Relaxed structures from a DFT study of an adatom of Hf on free-standing monolayer 1T-SnS2

They can include metastable forms and reference structures, such as a clean host or a free molecule. Learned potentials proposed many of the starting structures, and made any amorphous part.

A slab (HfS72Sn36), relaxed in rev-vdW-DF2:
109
Lattice="22.0974 0 0 -11.0487 19.1369 0 0 0 19" pbc="T T F"
S 2.002 1.103 7.63
S 11.095 16.853 7.629
S 20.115 1.145 7.69
S 16.542 1.046 7.774
S 5.573 1.079 7.764
S 9.219 1.052 7.782
S 12.886 1.059 7.785
S 3.728 4.298 7.777
S 7.376 4.274 7.77
S 11.058 4.259 7.775
S 14.705 4.268 7.764
S 18.413 4.288 7.774
S -1.826 7.427 7.816
S 1.835 7.439 7.817
S 5.523 7.443 7.794
S 9.208 7.441 7.779
S 12.89 7.431 7.775
S 16.575 7.448 7.784
S -3.686 10.639 7.802
S 0.01 10.642 7.814
S 3.667 10.641 7.807
S 7.365 10.632 7.794
S 11.035 10.612 7.769
S 14.748 10.627 7.781
S -5.524 13.817 7.805
S -1.84 13.82 7.812
S 1.838 13.807 7.814
S 5.523 13.829 7.816
S 9.191 13.759 7.776
S 12.901 13.771 7.762
S -7.411 17.037 7.845
S -3.679 17.013 7.806
S -0.008 17.009 7.802
S 3.704 17.005 7.816
S -0.038 4.238 7.852
S 7.359 17.051 7.852
Sn -11.028 19.125 8.586
Sn 16.534 3.212 9.249
Sn 3.782 0.043 9.252
Sn 7.403 0.004 9.275
Sn 11.05 -0.002 9.279
Sn 18.317 0.028 9.282
Sn 1.921 3.248 9.274
Sn 5.571 3.22 9.255
Sn 9.222 3.197 9.269
Sn 12.882 3.193 9.266
Sn 20.183 3.26 9.282
Sn -3.698 6.41 9.282
Sn 0.007 6.403 9.329
Sn 3.701 6.41 9.29
Sn 7.377 6.389 9.276
Sn 11.05 6.379 9.267
Sn 14.724 6.384 9.266
Sn -5.523 9.569 9.279
Sn -1.838 9.575 9.297
Sn 1.843 9.577 9.3
Sn 5.523 9.569 9.291
Sn 9.204 9.553 9.275
Sn 12.891 9.552 9.268
Sn 7.348 12.727 9.289
Sn 11.045 12.702 9.254
Sn 14.747 12.724 9.273
Sn -3.678 12.756 9.292
Sn 0 12.758 9.303
Sn 3.676 12.753 9.3
Sn 9.196 15.85 9.274
Sn 12.903 15.84 9.251
Sn -5.507 15.937 9.317
Sn -1.837 15.944 9.293
Sn 1.837 15.942 9.296
Sn 5.507 15.929 9.328
Sn 3.648 19.134 9.282
S 3.744 2.101 10.763
S 7.369 2.131 10.752
S 11.063 2.124 10.76
S 14.718 2.127 10.755
S 18.418 2.125 10.763
S -1.873 5.34 10.79
S 5.537 5.317 10.763
S 9.218 5.33 10.758
S 12.89 5.316 10.751
S 16.565 5.327 10.755
S 1.875 5.359 10.796
S -3.701 8.506 10.78
S 0.011 8.509 10.802
S 3.682 8.503 10.787
S 7.383 8.496 10.772
S 11.042 8.489 10.757
S 14.74 8.495 10.76
S -5.525 11.689 10.774
S -1.844 11.705 10.787
S 1.84 11.696 10.792
S 5.526 11.697 10.786
S 9.213 11.683 10.762
S 12.888 11.689 10.751
S -7.391 14.84 10.771
S 7.345 14.833 10.795
S 11.102 14.844 10.763
S -3.666 14.874 10.794
S -0.01 14.881 10.787
S 3.685 14.873 10.802
S -5.499 18.117 10.772
S -1.837 18.077 10.775
S 1.833 18.089 10.78
S 5.488 18.089 10.79
S -0.055 2.332 11.035
S -8.98 17.942 11.006
S 9.002 18.018 11.035
Hf -11.028 19.125 11.371

A slab (HfS128Sn64), relaxed in r2SCAN+rVV10:
193
Lattice="29.2413 0 0 -14.6207 25.3237 0 0 0 19" pbc="T T F"
S 1.999 1.09 7.663
S 27.283 1.132 7.709
S 14.678 23.051 7.659
S 16.442 1.046 7.772
S 20.092 1.048 7.772
S 23.731 1.04 7.783
S 5.531 1.073 7.808
S 9.152 1.053 7.803
S 12.795 1.052 7.787
S 7.322 4.238 7.798
S 10.972 4.223 7.781
S 14.617 4.218 7.763
S 18.273 4.219 7.756
S 21.914 4.231 7.758
S 3.696 4.26 7.821
S 25.587 4.254 7.787
S -1.81 7.384 7.82
S 1.827 7.386 7.829
S 5.485 7.394 7.806
S 9.14 7.391 7.78
S 12.792 7.384 7.761
S 16.448 7.386 7.752
S 20.104 7.389 7.758
S 23.761 7.4 7.778
S -3.651 10.562 7.796
S 0.006 10.562 7.809
S 3.648 10.558 7.799
S 7.309 10.558 7.782
S 10.961 10.553 7.767
S 14.622 10.552 7.759
S 18.278 10.556 7.763
S 21.937 10.562 7.776
S -5.479 13.721 7.798
S -1.827 13.723 7.805
S 1.822 13.719 7.801
S 5.477 13.719 7.787
S 9.131 13.712 7.777
S 12.79 13.711 7.774
S 16.451 13.709 7.777
S 20.108 13.717 7.787
S -7.311 16.886 7.807
S -3.654 16.887 7.808
S -0.007 16.885 7.805
S 3.649 16.884 7.797
S 7.299 16.884 7.791
S 10.96 16.875 7.795
S 14.613 16.863 7.79
S 18.287 16.871 7.799
S -9.14 20.048 7.824
S -5.485 20.049 7.814
S -1.832 20.044 7.807
S 1.821 20.044 7.8
S 5.476 20.037 7.799
S 9.137 20.049 7.817
S 12.78 19.994 7.811
S 16.458 19.999 7.802
S -7.311 23.216 7.826
S -3.659 23.213 7.807
S -0.003 23.209 7.794
S 3.647 23.205 7.788
S 7.321 23.201 7.81
S -0.029 4.216 7.874
S -10.999 23.234 7.886
S 10.956 23.243 7.865
Sn -14.594 25.309 8.574
Sn 12.801 3.169 9.245
Sn 16.446 3.166 9.23
Sn 20.089 3.169 9.229
Sn 23.724 3.186 9.235
Sn 10.975 6.338 9.241
Sn 14.623 6.332 9.224
Sn 18.272 6.333 9.22
Sn 21.921 6.341 9.232
Sn 9.143 9.502 9.244
Sn 12.795 9.495 9.228
Sn 16.449 9.494 9.223
Sn 20.102 9.498 9.232
Sn 7.309 12.663 9.248
Sn 10.963 12.654 9.24
Sn 14.619 12.65 9.237
Sn 18.277 12.653 9.244
Sn 3.64 25.32 9.244
Sn 3.753 0.039 9.284
Sn 7.354 0.008 9.283
Sn 10.982 0.003 9.269
Sn 14.621 0 9.252
Sn 25.491 0.019 9.283
Sn 1.896 3.224 9.308
Sn 5.527 3.199 9.28
Sn 9.16 3.179 9.266
Sn 27.349 3.239 9.288
Sn -3.671 6.369 9.264
Sn 0.008 6.361 9.321
Sn 3.676 6.369 9.294
Sn 7.328 6.351 9.267
Sn -5.487 9.511 9.25
Sn -1.826 9.51 9.275
Sn 1.832 9.513 9.28
Sn 5.491 9.513 9.264
Sn -7.31 12.662 9.254
Sn -3.654 12.667 9.267
Sn 0.001 12.669 9.273
Sn 3.655 12.668 9.262
Sn -5.481 15.826 9.272
Sn -1.828 15.829 9.275
Sn 1.826 15.828 9.268
Sn 5.478 15.824 9.257
Sn 9.127 15.812 9.255
Sn 12.785 15.802 9.258
Sn 16.447 15.802 9.26
Sn 20.109 15.812 9.267
Sn 14.614 18.937 9.271
Sn -7.305 18.986 9.28
Sn -3.653 18.992 9.277
Sn -0.002 18.992 9.272
Sn 3.649 18.989 9.265
Sn 7.298 18.981 9.268
Sn 10.943 18.956 9.282
Sn 18.291 18.951 9.279
Sn -9.117 22.146 9.319
Sn 5.472 22.15 9.264
Sn 9.116 22.136 9.309
Sn 12.776 22.07 9.299
Sn 16.463 22.054 9.281
Sn -5.474 22.157 9.28
Sn -1.826 22.157 9.27
Sn 1.823 22.155 9.26
Sn 7.269 25.318 9.256
S 7.335 2.124 10.743
S 10.987 2.118 10.728
S 14.626 2.116 10.709
S 18.273 2.115 10.7
S 21.908 2.116 10.708
S 25.574 2.115 10.736
S 9.161 5.296 10.726
S 12.805 5.283 10.703
S 16.451 5.282 10.69
S 20.095 5.28 10.691
S 23.74 5.291 10.711
S 10.976 8.444 10.704
S 14.627 8.438 10.69
S 18.271 8.436 10.691
S 21.924 8.441 10.704
S -3.676 8.458 10.734
S 3.67 8.466 10.75
S 7.33 8.454 10.728
S -5.489 11.611 10.726
S -1.83 11.619 10.74
S 1.832 11.62 10.741
S 5.492 11.62 10.727
S 9.142 11.606 10.711
S 12.796 11.598 10.701
S 16.447 11.594 10.7
S 20.1 11.6 10.71
S 14.614 14.744 10.719
S -7.312 14.761 10.733
S -3.656 14.771 10.74
S -0.001 14.775 10.741
S 3.658 14.772 10.731
S 7.304 14.761 10.722
S 10.964 14.751 10.72
S 18.278 14.75 10.725
S -9.13 17.917 10.747
S -5.481 17.936 10.744
S -1.828 17.939 10.743
S 1.826 17.939 10.737
S 5.475 17.929 10.732
S 9.124 17.914 10.738
S 12.788 17.908 10.74
S 16.446 17.91 10.736
S -3.652 21.103 10.744
S 0.002 21.104 10.736
S 3.645 21.1 10.732
S -5.46 24.271 10.749
S -1.818 24.275 10.732
S 1.822 24.271 10.72
S 5.459 24.277 10.726
S 3.722 2.086 10.775
S -1.865 5.324 10.763
S 1.861 5.341 10.786
S 5.507 5.295 10.751
S 0.006 8.463 10.763
S -10.97 21.048 10.762
S 10.925 21.041 10.774
S -7.289 21.091 10.764
S 7.294 21.087 10.751
S 14.673 21.057 10.768
S -9.092 24.298 10.764
S 9.077 24.275 10.754
S -0.071 2.32 11.019
S -12.542 24.122 11.003
S 12.575 24.223 11.014
Hf -14.594 25.306 11.341

A slab (HfS72Sn36, charge -1, net moment 1 μB), relaxed in rev-vdW-DF2:
109
Lattice="22.0974 0 0 -11.0487 19.1369 0 0 0 19" pbc="T T F"
S 20.257 1.077 7.432
S 1.958 1.168 8.106
S 16.456 1.169 8.106
S 0.152 4.303 8.105
S 18.262 4.303 8.106
S -1.841 7.471 8.142
S 7.403 16.85 8.11
S 11.012 16.851 8.11
S -7.342 16.995 8.144
S 3.659 16.995 8.145
S 5.536 1.058 8.192
S 9.207 1.065 8.185
S 12.879 1.058 8.192
S 3.674 4.246 8.24
S 14.742 4.245 8.241
S 7.366 4.253 8.202
S 11.048 4.253 8.202
S 5.526 7.44 8.202
S 9.207 7.44 8.207
S 12.888 7.44 8.201
S 1.846 7.455 8.19
S 16.569 7.455 8.189
S -3.688 10.638 8.164
S 0.005 10.638 8.166
S 3.687 10.63 8.185
S 7.367 10.629 8.202
S 11.047 10.629 8.201
S 14.728 10.629 8.183
S -5.521 13.813 8.165
S -1.841 13.82 8.161
S 1.838 13.813 8.167
S 5.516 13.811 8.193
S 9.207 13.831 8.244
S 12.899 13.812 8.192
S -3.674 17.01 8.166
S -0.008 17.01 8.166
Sn -1.842 3.203 9.159
Sn -11.043 19.131 9.155
Sn 7.361 19.131 9.153
Sn -1.841 9.573 9.639
Sn -3.681 12.758 9.646
Sn -0.001 12.758 9.647
Sn -5.52 15.944 9.64
Sn -1.841 15.945 9.647
Sn 1.837 15.944 9.642
Sn 5.527 3.185 9.693
Sn 9.207 3.185 9.68
Sn 12.888 3.185 9.693
Sn -3.668 6.396 9.663
Sn -0.015 6.396 9.663
Sn 3.682 6.382 9.692
Sn 7.364 6.376 9.691
Sn 11.05 6.376 9.691
Sn 14.733 6.382 9.691
Sn -5.524 9.572 9.664
Sn 1.841 9.572 9.666
Sn 5.522 9.568 9.68
Sn 9.207 9.568 9.691
Sn 12.892 9.568 9.679
Sn -7.362 12.756 9.665
Sn 3.68 12.756 9.667
Sn 7.362 12.755 9.694
Sn 11.053 12.755 9.693
Sn -9.186 15.953 9.667
Sn 5.503 15.953 9.668
Sn -7.361 19.113 9.666
Sn -3.681 19.133 9.666
Sn -0.002 19.133 9.667
Sn 3.679 19.113 9.667
Sn 1.842 3.189 9.789
Sn 16.574 3.189 9.792
Sn 9.207 15.943 9.799
S -1.841 5.286 11.018
S -9.234 18.088 11.021
S 5.551 18.088 11.021
Hf 20.255 1.055 11.117
S -3.677 8.527 11.141
S -0.007 8.527 11.141
S -5.518 11.698 11.143
S -1.842 11.698 11.13
S 1.834 11.698 11.145
S -7.343 14.877 11.142
S -3.679 14.881 11.13
S -0.004 14.881 11.131
S 3.66 14.878 11.144
S -5.509 18.056 11.142
S -1.842 18.065 11.145
S 1.825 18.056 11.143
S 3.733 2.104 11.181
S 7.379 2.12 11.163
S 11.035 2.12 11.163
S 14.681 2.104 11.182
S 5.537 5.322 11.178
S 9.207 5.312 11.169
S 12.878 5.322 11.177
S 1.849 5.371 11.18
S 16.565 5.372 11.18
S 3.685 8.519 11.163
S 7.364 8.504 11.169
S 11.051 8.505 11.168
S 14.729 8.519 11.161
S 5.513 11.683 11.164
S 9.208 11.677 11.179
S 12.902 11.683 11.162
S 7.32 14.846 11.185
S 11.096 14.846 11.184
S 0.221 2.257 11.552
S 18.193 2.259 11.556
S 9.208 17.808 11.568

A slab (HfS128Sn64, charge -1, net moment 1 μB), relaxed in r2SCAN+rVV10:
193
Lattice="29.2413 0 0 -14.6207 25.3237 0 0 0 19" pbc="T T F"
S 27.412 1.057 7.439
S 9.139 1.061 8.135
S 12.794 1.062 8.123
S 16.448 1.061 8.139
S 1.932 1.164 8.131
S 23.654 1.166 8.136
S 10.965 4.224 8.145
S 14.623 4.224 8.148
S 0.146 4.257 8.134
S 25.438 4.257 8.137
S -1.829 7.404 8.139
S 3.659 10.548 8.135
S 7.313 10.546 8.141
S 10.967 10.549 8.147
S 14.62 10.549 8.148
S 18.274 10.546 8.144
S 21.927 10.548 8.14
S -3.662 10.555 8.127
S 0.005 10.555 8.125
S -5.488 13.714 8.106
S -1.829 13.716 8.095
S 1.832 13.714 8.101
S 5.488 13.712 8.117
S 9.142 13.715 8.137
S 12.793 13.719 8.149
S 16.445 13.715 8.139
S 20.099 13.712 8.121
S -7.314 16.878 8.102
S -3.658 16.88 8.083
S 0.001 16.88 8.081
S 3.659 16.878 8.097
S 7.314 16.879 8.128
S 18.273 16.879 8.131
S -9.136 20.04 8.119
S -5.482 20.047 8.092
S 1.827 20.048 8.089
S 5.482 20.041 8.115
S -1.828 20.05 8.081
S 11.008 23.07 8.13
S 14.578 23.069 8.129
S -10.95 23.205 8.131
S -7.303 23.216 8.12
S -3.654 23.219 8.102
S -0.001 23.22 8.101
S 3.648 23.218 8.12
S 7.295 23.207 8.133
S 5.489 1.053 8.174
S 20.098 1.055 8.179
S 3.636 4.21 8.246
S 7.305 4.221 8.169
S 18.282 4.221 8.176
S 1.828 7.392 8.177
S 5.48 7.38 8.169
S 9.135 7.383 8.156
S 12.794 7.385 8.151
S 16.452 7.382 8.159
S 20.106 7.379 8.176
S 23.756 7.391 8.182
S 10.969 16.887 8.161
S 14.618 16.887 8.162
S 9.134 20.045 8.169
S 16.453 20.044 8.17
S 12.793 20.07 8.24
S 21.949 4.21 8.253
Sn -0.002 0.001 9.163
Sn 25.587 0.001 9.166
Sn -1.827 3.165 9.169
Sn -1.827 15.828 9.547
Sn -3.654 18.992 9.546
Sn -0.001 18.992 9.544
Sn 10.967 -0.001 9.584
Sn 14.619 -0.001 9.585
Sn 9.14 3.163 9.616
Sn 12.793 3.165 9.604
Sn 16.446 3.163 9.62
Sn 7.308 6.329 9.636
Sn 10.965 6.33 9.617
Sn 14.621 6.33 9.619
Sn 18.278 6.329 9.641
Sn -5.482 9.502 9.618
Sn -1.828 9.502 9.594
Sn 1.827 9.502 9.613
Sn 5.482 9.498 9.614
Sn 9.137 9.496 9.614
Sn 12.793 9.496 9.615
Sn 16.449 9.496 9.616
Sn 20.104 9.498 9.619
Sn -7.311 12.663 9.587
Sn -3.655 12.665 9.573
Sn 0 12.665 9.57
Sn 3.656 12.663 9.581
Sn 7.31 12.662 9.597
Sn 10.965 12.662 9.61
Sn 14.621 12.662 9.611
Sn 18.276 12.662 9.599
Sn -9.137 15.826 9.582
Sn -5.482 15.827 9.56
Sn 1.827 15.827 9.554
Sn 5.482 15.826 9.577
Sn 9.136 15.826 9.607
Sn 12.793 15.829 9.628
Sn 16.45 15.826 9.609
Sn -10.961 18.99 9.607
Sn -7.308 18.991 9.567
Sn 3.653 18.991 9.562
Sn 7.306 18.99 9.603
Sn -12.772 22.164 9.645
Sn -9.133 22.155 9.586
Sn -5.48 22.156 9.567
Sn -1.827 22.157 9.556
Sn 1.825 22.156 9.565
Sn 5.478 22.155 9.585
Sn 9.117 22.164 9.645
Sn -10.96 25.302 9.647
Sn -7.306 25.32 9.61
Sn 3.651 25.32 9.613
Sn 5.487 3.162 9.659
Sn 20.099 3.162 9.666
Sn -3.64 6.346 9.655
Sn -0.016 6.346 9.652
Sn 3.655 6.335 9.66
Sn 21.931 6.336 9.667
Sn 10.961 18.99 9.652
Sn 14.625 18.99 9.653
Sn 7.306 25.302 9.652
Sn 1.825 3.164 9.812
Sn 23.76 3.164 9.817
Sn 12.793 22.16 9.807
S -1.827 5.257 10.998
S -1.827 11.631 11.045
S -7.303 14.778 11.041
S -3.651 14.784 11.025
S -0.002 14.784 11.022
S 3.648 14.778 11.036
S -5.472 17.936 11.022
S -1.827 17.938 11.011
S 1.818 17.935 11.018
S 5.463 17.926 11.045
S -7.29 21.091 11.038
S -3.648 21.094 11.021
S -0.007 21.094 11.02
S 3.635 21.09 11.036
S -12.809 24.276 10.992
S -1.828 24.257 11.04
S 9.155 24.276 10.995
Hf 27.416 1.054 11.123
S 3.732 2.086 11.149
S 7.345 2.102 11.093
S 10.976 2.102 11.066
S 14.609 2.101 11.068
S 18.24 2.101 11.098
S 5.509 5.29 11.121
S 9.151 5.275 11.087
S 12.792 5.273 11.079
S 16.433 5.275 11.092
S 20.076 5.291 11.128
S 10.967 8.443 11.081
S 14.617 8.444 11.083
S -3.651 8.485 11.088
S -0.002 8.485 11.085
S 3.668 8.475 11.094
S 7.317 8.453 11.086
S 18.268 8.454 11.09
S 21.919 8.476 11.1
S -5.482 11.631 11.058
S 1.828 11.631 11.053
S 5.483 11.621 11.062
S 9.136 11.609 11.072
S 12.793 11.605 11.077
S 16.449 11.609 11.074
S 20.103 11.621 11.067
S 7.299 14.767 11.058
S 10.958 14.761 11.079
S 14.627 14.761 11.08
S 18.286 14.767 11.062
S -9.118 17.927 11.05
S 9.114 17.91 11.085
S 12.793 17.906 11.113
S 16.471 17.91 11.088
S 10.907 21.047 11.145
S 14.679 21.047 11.145
S -10.927 21.084 11.078
S 7.271 21.083 11.076
S -9.102 24.243 11.079
S 5.447 24.241 11.082
S -5.463 24.255 11.052
S 1.808 24.254 11.053
S 21.855 2.085 11.156
S 1.847 5.353 11.151
S 23.74 5.353 11.157
S 25.346 2.248 11.561
S 0.243 2.25 11.56
S 12.793 23.987 11.556

A slab (HfS72Sn36, charge -2), relaxed in rev-vdW-DF2:
109
Lattice="22.0974 0 0 -11.0487 19.1369 0 0 0 19" pbc="T T F"
S 20.257 0.712 7.083
S 1.96 1.18 8.359
S 16.455 1.18 8.357
S 0.145 4.312 8.384
S 18.27 4.313 8.382
S -1.841 7.473 8.414
S 7.384 16.817 8.415
S 11.031 16.817 8.416
S 5.496 1.037 8.521
S 12.918 1.037 8.519
S 9.207 1.056 8.493
S 3.661 4.238 8.538
S 7.36 4.243 8.499
S 11.054 4.243 8.498
S 14.754 4.238 8.535
S 5.525 7.441 8.494
S 9.207 7.44 8.501
S 12.889 7.441 8.494
S 1.859 7.471 8.463
S 16.556 7.471 8.462
S -3.691 10.647 8.453
S 0.008 10.647 8.453
S 3.693 10.645 8.486
S 7.366 10.637 8.507
S 11.049 10.638 8.507
S 14.721 10.645 8.486
S -5.525 13.822 8.48
S -1.842 13.823 8.463
S 1.841 13.821 8.479
S 5.517 13.843 8.534
S 12.898 13.843 8.535
S -7.354 16.992 8.481
S -3.682 17.003 8.479
S -0.002 17.003 8.478
S 3.67 16.992 8.479
S 9.208 13.837 8.564
Sn 18.673 0.145 8.977
Sn 21.84 0.146 8.978
Sn -1.841 3.263 9.565
Sn -3.687 6.397 9.915
Sn 0.004 6.397 9.916
Sn -1.842 9.576 9.915
Sn -3.686 12.765 9.946
Sn 0.003 12.765 9.946
Sn 5.506 3.171 9.988
Sn 9.207 3.178 9.975
Sn 12.909 3.171 9.986
Sn 3.679 6.368 9.977
Sn 7.361 6.37 9.98
Sn 11.053 6.37 9.979
Sn 14.736 6.368 9.976
Sn -5.53 9.578 9.951
Sn 1.847 9.578 9.951
Sn 5.525 9.572 9.977
Sn 9.207 9.576 9.988
Sn 12.89 9.572 9.977
Sn -7.375 12.775 9.984
Sn 3.692 12.775 9.983
Sn 7.364 12.777 10.007
Sn 11.051 12.777 10.008
Sn -5.536 15.953 9.971
Sn -1.842 15.95 9.954
Sn 1.853 15.953 9.969
Sn 5.53 16.014 10.048
Sn -7.43 19.09 10.021
Sn -3.697 19.126 9.977
Sn 0.014 19.126 9.976
Sn 3.747 19.09 10.019
Sn 1.799 3.153 10.083
Sn 16.616 3.153 10.08
Sn -9.213 16.014 10.05
Sn 9.207 15.997 10.114
Hf 20.256 0.957 11.319
S -1.842 5.269 11.278
S -3.67 8.514 11.412
S -0.013 8.515 11.412
S 3.682 8.51 11.449
S 14.733 8.509 11.448
S -5.512 11.685 11.441
S -1.841 11.69 11.418
S 1.83 11.686 11.441
S -3.674 14.877 11.439
S -0.009 14.877 11.438
S -9.213 18.088 11.412
S -1.841 18.07 11.448
S 5.529 18.088 11.411
S 3.708 2.116 11.487
S 7.375 2.125 11.461
S 11.041 2.125 11.46
S 14.707 2.116 11.485
S 5.533 5.32 11.469
S 9.208 5.311 11.459
S 12.882 5.319 11.467
S 1.834 5.371 11.455
S 16.581 5.371 11.453
S 7.364 8.495 11.462
S 11.051 8.495 11.461
S 5.515 11.672 11.473
S 9.207 11.667 11.486
S 12.9 11.672 11.474
S 7.34 14.841 11.514
S 11.074 14.841 11.515
S -7.333 14.863 11.477
S 3.65 14.862 11.475
S -5.496 18.061 11.465
S 1.814 18.061 11.463
S 0.161 2.256 11.831
S 18.253 2.257 11.829
S 9.206 17.766 11.917

A slab (HfS128Sn64, charge -2), relaxed in r2SCAN+rVV10:
193
Lattice="29.2413 0 0 -14.6207 25.3237 0 0 0 19" pbc="T T F"
S 27.418 0.67 7.081
S 1.945 1.17 8.413
S 23.645 1.167 8.398
S 0.138 4.281 8.44
S 25.455 4.279 8.428
S 16.457 1.048 8.487
S 20.134 1.029 8.535
S 9.126 1.051 8.503
S 12.79 1.052 8.481
S 7.296 4.214 8.525
S 10.957 4.217 8.494
S 14.622 4.215 8.483
S 18.287 4.211 8.496
S -1.823 7.419 8.452
S 1.849 7.419 8.502
S 5.48 7.384 8.524
S 9.128 7.381 8.507
S 12.788 7.383 8.487
S 16.451 7.38 8.482
S 20.106 7.383 8.489
S 23.744 7.418 8.477
S -3.659 10.572 8.469
S 0.012 10.572 8.482
S 3.664 10.563 8.504
S 7.308 10.551 8.507
S 10.96 10.55 8.496
S 14.617 10.551 8.483
S 18.274 10.552 8.475
S 21.925 10.564 8.472
S -5.483 13.725 8.472
S -1.824 13.727 8.476
S 1.833 13.722 8.491
S 5.485 13.719 8.502
S 9.135 13.719 8.506
S 12.789 13.723 8.5
S 16.446 13.721 8.486
S 20.101 13.723 8.475
S -7.308 16.884 8.479
S -3.653 16.884 8.475
S 0.002 16.882 8.481
S 3.655 16.879 8.495
S 7.309 16.884 8.515
S 10.961 16.89 8.526
S 14.62 16.891 8.519
S 18.276 16.888 8.499
S -9.131 20.045 8.504
S -5.479 20.045 8.482
S -1.827 20.045 8.476
S 1.825 20.041 8.485
S 5.476 20.04 8.508
S 10.98 23.027 8.462
S 14.608 23.029 8.465
S -10.954 23.197 8.519
S -7.307 23.205 8.502
S -3.656 23.21 8.481
S -0.001 23.208 8.477
S 3.652 23.201 8.494
S 7.299 23.193 8.511
S 5.452 1.033 8.556
S 3.63 4.209 8.584
S 21.959 4.206 8.557
S 9.125 20.066 8.564
S 12.792 20.068 8.595
S 16.46 20.069 8.561
Sn 25.86 0.156 8.963
Sn 28.969 0.158 8.969
Sn -1.827 3.258 9.626
Sn 12.793 3.16 9.948
Sn 14.624 6.325 9.945
Sn -3.663 6.351 9.929
Sn 0.008 6.351 9.942
Sn -5.488 9.503 9.941
Sn -1.828 9.502 9.926
Sn 16.45 9.493 9.942
Sn 20.104 9.493 9.942
Sn -7.315 12.666 9.937
Sn -3.656 12.667 9.936
Sn 0.001 12.667 9.948
Sn 18.274 12.665 9.942
Sn -9.143 15.834 9.947
Sn -5.486 15.832 9.939
Sn -1.828 15.832 9.942
Sn -3.658 18.997 9.941
Sn 0.002 18.997 9.945
Sn -1.828 22.16 9.941
Sn 1.835 22.16 9.949
Sn 0.006 25.32 9.943
Sn 5.458 3.145 10.008
Sn 20.128 3.145 9.979
Sn 9.126 3.156 9.971
Sn 16.46 3.156 9.95
Sn 3.648 6.318 10.001
Sn 7.3 6.319 9.988
Sn 10.962 6.325 9.959
Sn 18.286 6.319 9.955
Sn 21.938 6.318 9.969
Sn 1.832 9.504 9.967
Sn 5.482 9.493 9.978
Sn 9.136 9.493 9.968
Sn 12.793 9.494 9.951
Sn 3.66 12.666 9.966
Sn 7.313 12.664 9.971
Sn 10.966 12.667 9.964
Sn 14.62 12.667 9.952
Sn 1.831 15.832 9.954
Sn 5.488 15.834 9.969
Sn 9.14 15.838 9.981
Sn 12.793 15.845 9.982
Sn 16.446 15.838 9.965
Sn -10.974 19.009 9.985
Sn -7.317 18.998 9.953
Sn 3.662 18.998 9.961
Sn 7.319 19.009 9.993
Sn 10.963 19.016 10.014
Sn 14.623 19.016 10.011
Sn -9.153 22.162 9.983
Sn -5.49 22.16 9.953
Sn 5.498 22.162 9.978
Sn -11.033 25.275 10.048
Sn -7.332 25.313 9.984
Sn -3.661 25.32 9.95
Sn 3.676 25.314 9.967
Sn 7.378 25.275 10.033
Sn 1.778 3.124 10.122
Sn 23.808 3.124 10.104
Sn -12.8 22.225 10.074
Sn 9.144 22.225 10.07
Sn 12.793 22.214 10.142
Hf 27.411 0.943 11.31
S -1.832 5.255 11.296
S 10.976 2.109 11.42
S 14.617 2.11 11.41
S 18.257 2.114 11.43
S 9.151 5.276 11.437
S 12.798 5.274 11.415
S 16.441 5.277 11.413
S 20.086 5.288 11.437
S 23.756 5.345 11.443
S 7.319 8.446 11.442
S 10.973 8.438 11.424
S 14.622 8.438 11.41
S 18.27 8.445 11.409
S -3.653 8.467 11.399
S -0.011 8.467 11.413
S 3.662 8.463 11.445
S 21.921 8.463 11.413
S -5.486 11.617 11.403
S -1.832 11.617 11.403
S 1.825 11.619 11.426
S 5.486 11.611 11.436
S 9.143 11.601 11.432
S 12.797 11.597 11.42
S 16.449 11.599 11.409
S 20.1 11.609 11.404
S -7.308 14.768 11.405
S -3.657 14.775 11.404
S -0.004 14.777 11.414
S 3.65 14.772 11.428
S 7.307 14.761 11.438
S 10.966 14.754 11.439
S 14.626 14.752 11.429
S 18.282 14.757 11.415
S -9.122 17.917 11.425
S -5.476 17.932 11.409
S -1.829 17.938 11.408
S 1.819 17.936 11.418
S 5.467 17.922 11.438
S -7.29 21.091 11.427
S -3.648 21.101 11.409
S -0.006 21.103 11.409
S 3.635 21.096 11.426
S -12.763 24.262 11.446
S -5.461 24.264 11.425
S -1.825 24.268 11.408
S 1.809 24.268 11.415
S 5.438 24.256 11.449
S 9.106 24.265 11.436
S 3.689 2.1 11.496
S 7.331 2.11 11.453
S 21.894 2.103 11.473
S 1.824 5.344 11.466
S 5.5 5.286 11.469
S 9.125 17.906 11.463
S 12.795 17.903 11.47
S 16.463 17.902 11.454
S 10.932 21.049 11.512
S 14.654 21.047 11.512
S -10.923 21.068 11.469
S 7.268 21.073 11.469
S -9.093 24.252 11.462
S 0.164 2.25 11.843
S 25.414 2.252 11.833
S 12.792 23.948 11.919
